Relaxed structures from a DFT study of these cases:
- HfCl4 adsorbed on dried amorphous SiO2, with strained, exposed Si and 1.4 free OH per nm²
- the reaction HfCl4 → HfCl3* + Cl* (opening one of the surface's Si-O bonds) on dried amorphous SiO2, with strained, exposed Si and 1.4 free OH per nm²
- the reaction O-H* + HfCl4 → O-HfCl3* + HCl on dried amorphous SiO2, with strained, exposed Si and 1.4 free OH per nm²
- the reaction HfCl4 → HfCl3* + Cl* on dried amorphous SiO2, with strained, exposed Si and 1.4 free OH per nm²

They can include metastable forms and reference structures, such as a clean host or a free molecule. Learned potentials proposed many of the starting structures, and made any amorphous part.

A slab (Cl4H8HfO58Si29), relaxed in r2SCAN+rVV10 with the first 34 atoms held:
100
Lattice="12.0481 0 0 -0.1842 12.0409 0 0 0 27.5" pbc="T T F"
H 6.495 8.504 6
H 1.397 2.37 6.221
H 5.891 4.253 6.189
H 11.44 11.547 6.236
O 0.269 11.59 6.618
O 0.771 2.226 6.933
O 8.161 3.645 7.092
H 10.634 4.226 7.212
Si 6.606 3.958 7.436
Si 6.571 8.685 7.449
Si 0.771 0.764 7.654
O 7.192 10.182 7.744
H 2.94 4.14 7.884
Si 9.444 3.98 8.027
O 5.941 2.668 8.148
O 7.549 7.546 8.092
O 5.076 8.57 8.086
O 2.237 0.405 8.21
O 6.488 5.182 8.481
O 9.145 0.083 8.704
O 11.695 0.874 8.784
O 9.067 5.368 8.81
O 3.884 10.753 8.875
O 9.703 2.679 8.951
Si 7.654 6.183 8.968
Si 7.948 10.878 9
Si 3.326 0.06 9.346
Si 10.2 1.178 9.301
Si 4.285 9.267 9.312
O 8.806 9.659 9.647
O 2.968 8.441 9.835
O 6.863 11.426 10.101
O 5.329 9.28 10.562
O 2.308 11.819 10.685
Si 3.147 4.305 9.34
O 3.21 5.894 9.503
O 4.464 1.144 9.641
Si 5.391 2.44 9.628
O 4.505 3.713 10.035
O 1.937 3.598 10.147
O 6.719 2.259 10.546
O 7.326 6.362 10.547
Si 2.864 7.025 10.582
O 10.409 1.185 10.884
O 1.376 6.712 11.149
Si 9.083 9.41 11.249
O 11.809 3.435 11.43
O 9.065 3.297 11.521
O 10.55 9.985 11.545
Si 1.383 3.369 11.65
Si 10.522 2.569 11.737
O 4.047 7.126 11.689
O 8.946 7.891 11.732
Si 7.065 11.526 11.731
Si 7.707 2.464 11.767
Si 7.644 6.953 12.037
Si 4.984 8.435 11.975
Si 1.896 0.281 12.101
O 7.989 10.285 12.095
O 8.275 0.854 12.194
O 1.885 1.921 12.196
O 0.183 11.847 12.256
O 6.391 7.876 12.521
O 1.762 4.621 12.621
Si 1.11 6.139 12.658
O 5.83 11.843 12.71
Si 11.257 10.692 12.811
O 6.915 2.922 13.043
O 4.177 9.41 12.98
O 7.93 5.811 13.144
O 11.638 6.023 13.209
O 2.565 11.57 13.23
O 10.543 2.027 13.252
Si 9.496 0.847 13.591
O 1.781 7.324 13.551
O 0.048 9.569 13.578
O 10.059 11.491 13.634
Si 3.334 10.364 14.004
Si 0.993 8.506 14.379
Si 5.784 11.931 14.422
Si 7.269 2.504 14.592
O 8.565 1.484 14.711
Si 8.162 5.506 14.758
Si 11.313 6.171 14.837
O 2.256 9.462 14.848
O 6.033 1.475 14.9
Cl 8.991 8.821 14.885
O 7.071 11.123 14.891
O 4.422 11.187 14.887
O 9.749 5.785 15.034
O 7.74 3.938 15.155
O -0.073 7.632 15.266
O 0.149 5.097 15.664
O 7.17 6.335 15.692
H 11.783 4.288 15.965
H 7.397 7.23 15.978
Hf 8.104 10.512 16.473
Cl 10.298 11.323 16.836
Cl 7.282 0.209 17.757
Cl 7.216 8.79 17.802

A slab (Cl4H8HfO58Si29), relaxed in r2SCAN+rVV10 with the first 34 atoms held:
100
Lattice="12.0481 0 0 -0.1842 12.0409 0 0 0 27.5" pbc="T T F"
H 6.495 8.504 6
H 1.397 2.37 6.221
H 5.891 4.253 6.189
H 11.44 11.547 6.236
O 0.269 11.59 6.618
O 0.771 2.226 6.933
O 8.161 3.645 7.092
H 10.634 4.226 7.212
Si 6.606 3.958 7.436
Si 6.571 8.685 7.449
Si 0.771 0.764 7.654
O 7.192 10.182 7.744
H 2.94 4.14 7.884
Si 9.444 3.98 8.027
O 5.941 2.668 8.148
O 7.549 7.546 8.092
O 5.076 8.57 8.086
O 2.237 0.405 8.21
O 6.488 5.182 8.481
O 9.145 0.083 8.704
O 11.695 0.874 8.784
O 9.067 5.368 8.81
O 3.884 10.753 8.875
O 9.703 2.679 8.951
Si 7.654 6.183 8.968
Si 7.948 10.878 9
Si 3.326 0.06 9.346
Si 10.2 1.178 9.301
Si 4.285 9.267 9.312
O 8.806 9.659 9.647
O 2.968 8.441 9.835
O 6.863 11.426 10.101
O 5.329 9.28 10.562
O 2.308 11.819 10.685
Si 3.158 4.3 9.314
O 3.186 5.892 9.473
Si 5.407 2.468 9.641
O 4.471 1.156 9.664
O 4.503 3.739 10.023
O 1.959 3.554 10.086
O 6.742 2.493 10.54
O 7.318 6.402 10.533
Si 2.872 7.019 10.553
O 10.445 1.16 10.92
O 1.371 6.744 11.111
O 11.787 3.386 11.232
Si 9.059 9.441 11.258
Si 1.327 3.325 11.544
O 10.508 10.028 11.61
O 4.057 7.101 11.662
Si 7.067 11.558 11.702
Si 7.749 2.395 11.778
O 9.155 3.208 11.763
O 8.944 7.917 11.794
Si 10.616 2.479 11.878
O 8.144 0.834 11.963
Si 7.641 6.96 12.01
Si 4.991 8.414 11.951
Si 1.898 0.252 12.117
O 7.924 10.252 12.091
O 1.833 1.898 12.17
O 0.199 11.793 12.373
O 1.67 4.59 12.54
O 6.384 7.852 12.547
Si 1.09 6.12 12.578
O 5.783 11.779 12.683
Si 11.205 10.686 12.913
O 4.177 9.359 12.972
O 6.957 2.849 13.086
O 7.913 5.783 13.089
O 11.59 6.047 13.101
O 2.66 11.587 13.229
O 11.116 2.329 13.427
O 1.769 7.25 13.545
O 0.006 9.478 13.588
O 10.006 11.306 13.849
Si 3.403 10.359 13.989
Si 1.023 8.474 14.344
Si 5.904 11.887 14.338
Si 7.473 2.411 14.56
O 7.356 11.183 14.649
O 8.793 1.437 14.691
Si 8.142 5.462 14.678
Si 11.232 6.219 14.684
O 2.287 9.437 14.805
Si 8.837 11.855 14.841
O 4.593 11.077 14.881
O 6.241 1.369 14.97
O 9.657 6.055 14.971
Hf 0.052 2.485 15.12
O 7.933 3.886 15.126
Cl 2.306 3.106 15.27
O -0.056 7.565 15.257
O 11.921 4.872 15.388
H 6.994 7.198 15.504
Cl 0.596 0.255 15.564
O 7.086 6.25 15.608
H 11.827 4.85 16.353
Cl 9.369 11.4 16.742
Cl 10.861 2.765 17.113

A slab (Cl4H8HfO58Si29), relaxed in r2SCAN+rVV10 with the first 34 atoms held:
100
Lattice="12.0481 0 0 -0.1842 12.0409 0 0 0 27.5" pbc="T T F"
H 6.495 8.504 6
H 1.397 2.37 6.221
H 5.891 4.253 6.189
H 11.44 11.547 6.236
O 0.269 11.59 6.618
O 0.771 2.226 6.933
O 8.161 3.645 7.092
H 10.634 4.226 7.212
Si 6.606 3.958 7.436
Si 6.571 8.685 7.449
Si 0.771 0.764 7.654
O 7.192 10.182 7.744
H 2.94 4.14 7.884
Si 9.444 3.98 8.027
O 5.941 2.668 8.148
O 7.549 7.546 8.092
O 5.076 8.57 8.086
O 2.237 0.405 8.21
O 6.488 5.182 8.481
O 9.145 0.083 8.704
O 11.695 0.874 8.784
O 9.067 5.368 8.81
O 3.884 10.753 8.875
O 9.703 2.679 8.951
Si 7.654 6.183 8.968
Si 7.948 10.878 9
Si 3.326 0.06 9.346
Si 10.2 1.178 9.301
Si 4.285 9.267 9.312
O 8.806 9.659 9.647
O 2.968 8.441 9.835
O 6.863 11.426 10.101
O 5.329 9.28 10.562
O 2.308 11.819 10.685
Si 2.976 4.295 9.356
O 3.064 5.887 9.526
Si 5.34 2.508 9.636
O 4.485 1.143 9.652
O 4.334 3.7 10.004
O 1.745 3.638 10.207
O 6.592 2.655 10.65
O 7.391 6.402 10.552
Si 2.862 7.043 10.608
O 10.469 1.076 10.869
O 1.41 6.798 11.29
Si 9.115 9.531 11.277
O 9.178 3.248 11.538
O 4.099 7.129 11.664
O 10.532 10.16 11.733
Si 7.073 11.628 11.68
O 8.12 0.942 11.844
Si 7.741 2.52 11.753
Si 1.376 3.321 11.769
O 9.015 7.998 11.784
Si 10.462 2.296 11.921
O 11.815 3.157 11.888
Si 7.734 7.019 12.004
Si 5.048 8.425 11.959
O 7.96 10.343 12.084
Si 2.031 0.291 12.163
O 2.095 1.93 12.229
O 6.457 7.875 12.527
O 0.313 11.91 12.499
O 5.797 11.934 12.64
O 1.791 4.624 12.679
Si 1.223 6.164 12.777
O 4.324 9.39 13.024
Si 11.344 10.754 13.018
O 8.071 5.903 13.14
O 7.243 2.974 13.195
O 10.209 1.593 13.336
O 2.822 11.629 13.251
O 11.758 6.102 13.372
O 0.226 9.553 13.578
O 1.95 7.313 13.695
Si 3.613 10.441 14.034
O 10.259 11.326 14.146
Si 9.336 0.517 14.231
Si 6.259 0.088 14.275
O 7.695 11.72 14.31
Cl 4.788 5.244 14.408
Si 1.213 8.58 14.437
Si 8.311 5.65 14.726
Si 7.544 2.634 14.754
O 2.477 9.565 14.877
O 4.844 11.205 14.858
O 6.262 1.583 14.988
Si 11.427 6.354 14.966
O 9.798 6.187 15.105
O 8.829 1.739 15.255
O 7.893 4.164 15.271
O 0.096 7.783 15.38
O 7.28 6.62 15.605
H 7.535 7.543 15.735
O 0.069 5.243 15.914
H 11.683 4.396 16.03
Hf 5.126 6.38 16.427
Cl 5.579 8.693 16.661
Cl 2.911 6.549 17.094
Cl 5.98 4.999 18.077

A slab (Cl4H8HfO58Si29), relaxed in r2SCAN+rVV10 with the first 34 atoms held:
100
Lattice="12.0481 0 0 -0.1842 12.0409 0 0 0 27.5" pbc="T T F"
H 6.495 8.504 6
H 1.397 2.37 6.221
H 5.891 4.253 6.189
H 11.44 11.547 6.236
O 0.269 11.59 6.618
O 0.771 2.226 6.933
O 8.161 3.645 7.092
H 10.634 4.226 7.212
Si 6.606 3.958 7.436
Si 6.571 8.685 7.449
Si 0.771 0.764 7.654
O 7.192 10.182 7.744
H 2.94 4.14 7.884
Si 9.444 3.98 8.027
O 5.941 2.668 8.148
O 7.549 7.546 8.092
O 5.076 8.57 8.086
O 2.237 0.405 8.21
O 6.488 5.182 8.481
O 9.145 0.083 8.704
O 11.695 0.874 8.784
O 9.067 5.368 8.81
O 3.884 10.753 8.875
O 9.703 2.679 8.951
Si 7.654 6.183 8.968
Si 7.948 10.878 9
Si 3.326 0.06 9.346
Si 10.2 1.178 9.301
Si 4.285 9.267 9.312
O 8.806 9.659 9.647
O 2.968 8.441 9.835
O 6.863 11.426 10.101
O 5.329 9.28 10.562
O 2.308 11.819 10.685
Si 2.943 4.308 9.372
O 4.469 1.155 9.648
Si 5.322 2.519 9.628
O 2.955 5.895 9.598
O 4.319 3.72 9.991
O 1.722 3.656 10.241
O 7.326 6.42 10.533
O 6.572 2.636 10.642
Si 2.828 7.075 10.668
O 10.475 1.098 10.874
Si 9.126 9.48 11.288
O 1.413 6.947 11.45
O 9.13 3.249 11.542
Si 7.713 2.488 11.747
O 4.093 7.126 11.694
Si 7.098 11.598 11.673
O 8.131 0.919 11.833
Si 1.32 3.373 11.8
O 8.969 7.939 11.787
O 10.554 10.061 11.806
Si 10.429 2.32 11.93
O 11.761 3.213 11.89
Si 5.037 8.437 11.94
Si 7.651 6.995 12.004
O 7.986 10.32 12.08
Si 2.037 0.32 12.161
O 2.025 1.963 12.24
O 6.435 7.929 12.541
O 0.354 11.84 12.515
O 5.817 11.871 12.628
O 1.692 4.695 12.726
Si 1.092 6.232 12.878
O 4.271 9.446 12.906
O 7.779 5.811 13.1
Si 11.352 10.728 13.076
O 7.17 2.887 13.183
O 11.546 6.074 13.217
O 2.913 11.758 13.237
O 10.202 1.629 13.353
O 0.214 9.57 13.766
Si 3.691 10.519 13.949
O 1.658 7.3 13.987
Si 9.331 0.554 14.243
O 10.265 11.369 14.152
O 7.729 11.694 14.305
Si 6.112 12.033 14.256
Si 7.92 5.388 14.684
Si 10.832 6.001 14.667
Si 1.317 8.763 14.654
Si 7.348 2.541 14.761
O 9.527 5.083 14.78
O 2.636 9.683 14.839
O 4.945 11.073 14.853
O 6.14 1.45 14.973
Cl 10.071 7.912 15.09
O 8.723 1.771 15.226
O 7.239 4.046 15.333
H 7.43 7.457 15.389
O 7.313 6.538 15.635
O -0.077 5.553 15.709
O 0.751 8.554 16.154
H 11.723 5.436 16.633
Cl 10.044 10.472 17.397
Hf 11.592 8.744 17.614
Cl 10.705 6.723 18.421
Cl 0.912 9.457 19.327

A slab (Cl4H8HfO58Si29), relaxed in r2SCAN+rVV10 with the first 34 atoms held:
100
Lattice="12.0481 0 0 -0.1842 12.0409 0 0 0 27.5" pbc="T T F"
H 6.495 8.504 6
H 1.397 2.37 6.221
H 5.891 4.253 6.189
H 11.44 11.547 6.236
O 0.269 11.59 6.618
O 0.771 2.226 6.933
O 8.161 3.645 7.092
H 10.634 4.226 7.212
Si 6.606 3.958 7.436
Si 6.571 8.685 7.449
Si 0.771 0.764 7.654
O 7.192 10.182 7.744
H 2.94 4.14 7.884
Si 9.444 3.98 8.027
O 5.941 2.668 8.148
O 7.549 7.546 8.092
O 5.076 8.57 8.086
O 2.237 0.405 8.21
O 6.488 5.182 8.481
O 9.145 0.083 8.704
O 11.695 0.874 8.784
O 9.067 5.368 8.81
O 3.884 10.753 8.875
O 9.703 2.679 8.951
Si 7.654 6.183 8.968
Si 7.948 10.878 9
Si 3.326 0.06 9.346
Si 10.2 1.178 9.301
Si 4.285 9.267 9.312
O 8.806 9.659 9.647
O 2.968 8.441 9.835
O 6.863 11.426 10.101
O 5.329 9.28 10.562
O 2.308 11.819 10.685
Si 2.941 4.307 9.371
O 4.469 1.156 9.649
Si 5.322 2.52 9.629
O 2.951 5.895 9.596
O 4.318 3.721 9.991
O 1.721 3.653 10.24
O 7.332 6.418 10.534
O 6.567 2.643 10.648
Si 2.827 7.074 10.666
O 10.474 1.097 10.874
Si 9.128 9.478 11.288
O 1.411 6.946 11.447
O 9.132 3.25 11.542
Si 7.713 2.49 11.748
O 4.091 7.123 11.692
Si 7.099 11.597 11.672
O 8.127 0.922 11.83
Si 1.321 3.37 11.8
O 8.971 7.938 11.788
O 10.557 10.058 11.805
Si 10.429 2.319 11.931
O 11.762 3.209 11.894
Si 5.034 8.435 11.94
Si 7.649 7 12.006
O 7.991 10.324 12.079
Si 2.038 0.318 12.162
O 2.028 1.961 12.241
O 6.432 7.93 12.531
O 0.353 11.84 12.514
O 5.818 11.867 12.628
O 1.696 4.692 12.724
Si 1.094 6.229 12.873
O 4.262 9.444 12.902
O 7.774 5.807 13.097
Si 11.356 10.725 13.074
O 7.183 2.889 13.192
O 11.548 6.067 13.209
O 2.91 11.753 13.241
O 10.196 1.627 13.353
O 0.22 9.568 13.765
O 1.657 7.293 13.987
Si 3.689 10.513 13.951
Si 9.336 0.547 14.245
O 10.272 11.367 14.153
O 7.733 11.693 14.301
Si 6.114 12.023 14.256
Si 7.923 5.376 14.667
Si 10.835 5.997 14.658
Si 1.318 8.758 14.655
Si 7.356 2.527 14.766
O 9.53 5.076 14.774
O 2.637 9.676 14.844
O 4.943 11.07 14.854
O 6.145 1.442 14.975
Cl 10.079 7.903 15.08
O 8.731 1.762 15.237
O 7.247 4.035 15.346
O 7.343 6.614 15.524
O -0.079 5.537 15.704
O 0.748 8.541 16.153
H 7.076 6.442 16.429
H 11.695 5.37 16.613
Cl 10.023 10.462 17.373
Hf 11.499 8.669 17.545
Cl 10.537 6.661 18.337
Cl 0.768 9.279 19.344

A slab (Cl4H8HfO58Si29), relaxed in r2SCAN+rVV10 with the first 34 atoms held:
100
Lattice="12.0481 0 0 -0.1842 12.0409 0 0 0 27.5" pbc="T T F"
H 6.495 8.504 6
H 1.397 2.37 6.221
H 5.891 4.253 6.189
H 11.44 11.547 6.236
O 0.269 11.59 6.618
O 0.771 2.226 6.933
O 8.161 3.645 7.092
H 10.634 4.226 7.212
Si 6.606 3.958 7.436
Si 6.571 8.685 7.449
Si 0.771 0.764 7.654
O 7.192 10.182 7.744
H 2.94 4.14 7.884
Si 9.444 3.98 8.027
O 5.941 2.668 8.148
O 7.549 7.546 8.092
O 5.076 8.57 8.086
O 2.237 0.405 8.21
O 6.488 5.182 8.481
O 9.145 0.083 8.704
O 11.695 0.874 8.784
O 9.067 5.368 8.81
O 3.884 10.753 8.875
O 9.703 2.679 8.951
Si 7.654 6.183 8.968
Si 7.948 10.878 9
Si 3.326 0.06 9.346
Si 10.2 1.178 9.301
Si 4.285 9.267 9.312
O 8.806 9.659 9.647
O 2.968 8.441 9.835
O 6.863 11.426 10.101
O 5.329 9.28 10.562
O 2.308 11.819 10.685
Si 2.978 4.295 9.356
O 3.075 5.887 9.521
Si 5.341 2.506 9.637
O 4.485 1.142 9.652
O 4.332 3.697 10.006
O 1.744 3.651 10.213
O 7.39 6.405 10.551
Si 2.864 7.041 10.602
O 6.587 2.651 10.658
O 10.469 1.071 10.869
O 1.403 6.8 11.264
Si 9.112 9.528 11.276
O 9.175 3.243 11.528
O 4.096 7.126 11.665
O 10.527 10.166 11.729
Si 7.072 11.623 11.68
O 8.122 0.934 11.839
Si 7.742 2.512 11.755
Si 1.365 3.324 11.769
O 9.015 7.997 11.782
Si 10.454 2.291 11.921
O 11.808 3.15 11.885
Si 7.739 7.009 12.01
Si 5.051 8.421 11.956
O 7.953 10.335 12.084
Si 2.033 0.297 12.163
O 2.097 1.938 12.228
O 6.456 7.87 12.529
O 0.315 11.917 12.498
O 5.795 11.93 12.642
O 1.75 4.636 12.686
Si 1.184 6.181 12.749
O 4.32 9.39 13.015
Si 11.343 10.76 13.01
O 8.073 5.898 13.141
O 7.262 2.95 13.205
O 10.198 1.596 13.338
O 11.714 6.154 13.322
O 2.828 11.639 13.254
O 0.232 9.558 13.559
O 1.935 7.305 13.68
Cl 4.746 4.776 13.984
Si 3.612 10.438 14.025
O 10.264 11.327 14.144
Si 9.336 0.514 14.237
Si 6.263 0.082 14.276
O 7.696 11.712 14.31
Si 1.204 8.579 14.421
Si 7.561 2.638 14.77
Si 8.259 5.686 14.759
Si 11.395 6.369 14.928
O 2.476 9.558 14.868
O 4.859 11.173 14.863
O 6.262 1.577 14.989
O 9.788 6.178 15.106
O 8.831 1.72 15.275
O 7.911 4.158 15.275
H 7.141 7.522 15.396
O 0.087 7.788 15.365
O 7.205 6.587 15.598
O 0.111 5.25 15.82
Cl 2.281 2.719 15.909
H 11.786 4.366 15.861
Hf 3.867 4.397 16.076
Cl 3.055 6.372 16.931
Cl 5.499 3.663 17.527

A slab (H8O58Si29), relaxed in r2SCAN+rVV10 with the first 34 atoms held:
95
Lattice="12.0481 0 0 -0.1842 12.0409 0 0 0 27.5" pbc="T T F"
H 6.495 8.504 6
H 1.397 2.37 6.221
H 5.891 4.253 6.189
H 11.44 11.547 6.236
O 0.269 11.59 6.618
O 0.771 2.226 6.933
O 8.161 3.645 7.092
H 10.634 4.226 7.212
Si 6.606 3.958 7.436
Si 6.571 8.685 7.449
Si 0.771 0.764 7.654
O 7.192 10.182 7.744
H 2.94 4.14 7.884
Si 9.444 3.98 8.027
O 5.941 2.668 8.148
O 7.549 7.546 8.092
O 5.076 8.57 8.086
O 2.237 0.405 8.21
O 6.488 5.182 8.481
O 9.145 0.083 8.704
O 11.695 0.874 8.784
O 9.067 5.368 8.81
O 3.884 10.753 8.875
O 9.703 2.679 8.951
Si 7.654 6.183 8.968
Si 7.948 10.878 9
Si 3.326 0.06 9.346
Si 10.2 1.178 9.301
Si 4.285 9.267 9.312
O 8.806 9.659 9.647
O 2.968 8.441 9.835
O 6.863 11.426 10.101
O 5.329 9.28 10.562
O 2.308 11.819 10.685
Si 3.056 4.285 9.359
O 3.136 5.879 9.518
O 4.478 1.136 9.642
Si 5.374 2.463 9.633
O 4.419 3.693 10.027
O 1.828 3.622 10.201
O 7.366 6.403 10.545
O 6.684 2.404 10.585
Si 2.869 7.03 10.592
O 10.394 1.057 10.875
O 1.401 6.758 11.227
Si 9.114 9.493 11.258
O 9.153 3.201 11.589
O 10.554 10.105 11.628
O 11.815 3.172 11.748
Si 1.381 3.317 11.74
O 4.088 7.116 11.668
Si 7.049 11.574 11.704
Si 7.725 2.482 11.791
O 9 7.969 11.775
Si 10.489 2.29 11.925
Si 7.706 7.007 12.006
Si 5.027 8.422 11.957
O 8.143 0.881 12.148
O 7.967 10.313 12.077
Si 1.993 0.281 12.152
O 2.061 1.92 12.237
O 0.273 11.893 12.437
O 6.439 7.889 12.522
O 5.739 11.872 12.607
O 1.756 4.619 12.669
Si 1.163 6.155 12.722
Si 11.275 10.754 12.938
O 4.257 9.376 12.999
O 7.018 3.07 13.081
O 8.015 5.887 13.127
O 11.689 6.091 13.289
O 2.76 11.615 13.257
O 10.347 1.61 13.351
O 1.87 7.319 13.635
O 0.138 9.576 13.581
O 10.076 11.31 13.927
Si 9.176 0.546 13.978
Si 3.536 10.407 14.02
Si 6.178 0.043 14.265
Si 1.118 8.567 14.396
O 7.582 11.657 14.373
Si 7.344 2.694 14.637
Si 8.184 5.685 14.747
O 6.107 1.586 14.874
Si 11.354 6.3 14.895
O 2.398 9.531 14.857
O 4.773 11.145 14.855
O 8.662 1.809 14.954
O 9.75 6.068 15.073
O 7.665 4.189 15.228
O 0.014 7.739 15.324
O 7.222 6.676 15.585
H 7.41 7.616 15.573
O 0.084 5.203 15.8
H 11.74 4.332 15.882

A slab (H8O58Si29), relaxed in r2SCAN+rVV10 with the first 34 atoms held:
95
Lattice="12.0481 0 0 -0.1842 12.0409 0 0 0 27.5" pbc="T T F"
H 6.495 8.504 6
H 1.397 2.37 6.221
H 5.891 4.253 6.189
H 11.44 11.547 6.235
O 0.269 11.591 6.618
O 0.771 2.226 6.933
O 8.161 3.645 7.092
H 10.633 4.226 7.212
Si 6.606 3.958 7.436
Si 6.571 8.685 7.449
Si 0.771 0.764 7.654
O 7.192 10.182 7.743
H 2.94 4.14 7.884
Si 9.444 3.98 8.027
O 5.941 2.668 8.148
O 7.549 7.546 8.092
O 5.076 8.57 8.086
O 2.237 0.405 8.21
O 6.488 5.182 8.481
O 9.145 0.083 8.704
O 11.695 0.874 8.784
O 9.067 5.368 8.81
O 3.884 10.753 8.875
O 9.703 2.679 8.951
Si 7.654 6.183 8.968
Si 7.948 10.878 9
Si 3.326 0.06 9.347
Si 10.2 1.178 9.301
Si 4.285 9.267 9.312
O 8.806 9.659 9.647
O 2.968 8.441 9.835
O 6.863 11.426 10.101
O 5.329 9.28 10.562
O 2.308 11.819 10.685
Si 2.981 4.294 9.355
O 3.07 5.887 9.521
Si 5.341 2.505 9.633
O 4.483 1.143 9.652
O 4.338 3.699 10.006
O 1.749 3.64 10.205
O 6.597 2.638 10.642
O 7.395 6.401 10.553
Si 2.861 7.041 10.604
O 10.464 1.077 10.87
O 1.405 6.796 11.276
Si 9.109 9.524 11.278
O 9.171 3.245 11.541
O 4.093 7.122 11.667
O 10.526 10.163 11.726
Si 7.07 11.621 11.682
Si 7.736 2.516 11.755
Si 1.374 3.323 11.764
O 9.013 7.993 11.785
O 8.118 0.937 11.865
Si 10.46 2.3 11.92
O 11.814 3.162 11.877
Si 7.737 7.006 12.017
Si 5.049 8.42 11.954
O 7.954 10.336 12.084
Si 2.028 0.292 12.161
O 2.093 1.932 12.229
O 6.448 7.861 12.522
O 0.311 11.912 12.494
O 5.791 11.922 12.641
O 1.789 4.627 12.677
Si 1.209 6.165 12.763
O 4.311 9.387 13.01
Si 11.334 10.759 13.009
O 8.061 5.886 13.146
O 7.212 2.977 13.184
O 10.221 1.601 13.338
O 11.745 6.11 13.349
O 2.821 11.635 13.255
O 0.222 9.557 13.564
O 1.945 7.307 13.686
Si 3.608 10.435 14.023
O 10.253 11.335 14.136
Si 9.327 0.527 14.22
Si 6.258 0.077 14.276
O 7.692 11.72 14.315
Si 1.199 8.578 14.418
Si 7.522 2.65 14.746
Si 8.27 5.696 14.764
Si 11.417 6.342 14.95
O 2.471 9.556 14.869
O 4.851 11.171 14.862
O 6.246 1.577 14.98
O 9.813 6.106 15.11
O 8.813 1.757 15.234
O 7.807 4.178 15.275
O 0.091 7.778 15.366
O 7.388 6.765 15.597
H 6.444 6.623 15.67
O 0.134 5.252 15.876
H 11.763 4.398 15.994

A slab (Cl3H7HfO58Si29), relaxed in r2SCAN+rVV10 with the first 34 atoms held:
98
Lattice="12.0481 0 0 -0.1842 12.0409 0 0 0 27.5" pbc="T T F"
H 6.495 8.504 6
H 1.397 2.37 6.221
H 5.891 4.253 6.189
H 11.44 11.547 6.235
O 0.269 11.591 6.618
O 0.771 2.226 6.933
O 8.161 3.645 7.092
H 10.633 4.226 7.212
Si 6.606 3.958 7.436
Si 6.571 8.685 7.449
Si 0.771 0.764 7.654
O 7.192 10.182 7.743
H 2.94 4.14 7.884
Si 9.444 3.98 8.027
O 5.941 2.668 8.148
O 7.549 7.546 8.092
O 5.076 8.57 8.086
O 2.237 0.405 8.21
O 6.488 5.182 8.481
O 9.145 0.083 8.704
O 11.695 0.874 8.784
O 9.067 5.368 8.81
O 3.884 10.753 8.875
O 9.703 2.679 8.951
Si 7.654 6.183 8.968
Si 7.948 10.878 9
Si 3.326 0.06 9.347
Si 10.2 1.178 9.301
Si 4.285 9.267 9.312
O 8.806 9.659 9.647
O 2.968 8.441 9.835
O 6.863 11.426 10.101
O 5.329 9.28 10.562
O 2.308 11.819 10.685
Si 2.98 4.299 9.354
O 3.1 5.892 9.506
Si 5.34 2.505 9.635
O 4.488 1.138 9.651
O 4.326 3.689 10.007
O 1.739 3.677 10.216
O 7.397 6.403 10.555
Si 2.88 7.037 10.594
O 6.587 2.658 10.65
O 10.462 1.076 10.869
O 1.419 6.778 11.25
Si 9.11 9.532 11.278
O 9.166 3.25 11.536
O 4.103 7.121 11.666
O 10.523 10.174 11.731
Si 7.068 11.627 11.681
O 8.107 0.944 11.845
Si 7.731 2.522 11.759
Si 1.361 3.324 11.766
O 9.018 8.001 11.786
Si 10.447 2.297 11.921
O 11.804 3.154 11.881
Si 7.745 7.009 12.015
Si 5.055 8.421 11.956
O 7.953 10.341 12.085
Si 2.03 0.297 12.162
O 2.1 1.938 12.208
O 6.46 7.871 12.525
O 0.313 11.916 12.492
O 5.791 11.926 12.645
O 1.751 4.624 12.708
Si 1.197 6.176 12.738
O 4.316 9.387 13.012
Si 11.334 10.77 13.014
O 7.224 2.973 13.198
O 8.085 5.904 13.152
O 10.188 1.595 13.33
O 11.716 6.153 13.291
O 2.825 11.637 13.252
O 0.214 9.561 13.566
O 1.928 7.309 13.67
Si 3.609 10.437 14.022
O 10.257 11.334 14.15
Si 9.331 0.526 14.242
Si 6.259 0.082 14.28
O 7.694 11.716 14.318
Si 1.195 8.583 14.412
Si 7.533 2.648 14.761
Si 8.266 5.686 14.772
Si 11.406 6.349 14.893
O 2.469 9.554 14.863
O 4.855 11.168 14.864
O 6.253 1.576 14.989
O 9.816 6.133 15.118
O 8.816 1.744 15.259
O 7.846 4.171 15.283
Cl 0.834 1.794 15.412
O 0.083 7.77 15.357
H 7.317 7.581 15.497
O 7.257 6.63 15.608
Cl 3.507 4.505 15.74
O 0.135 5.166 15.699
Hf 1.365 3.863 16.328
Cl 1.192 3.763 18.629
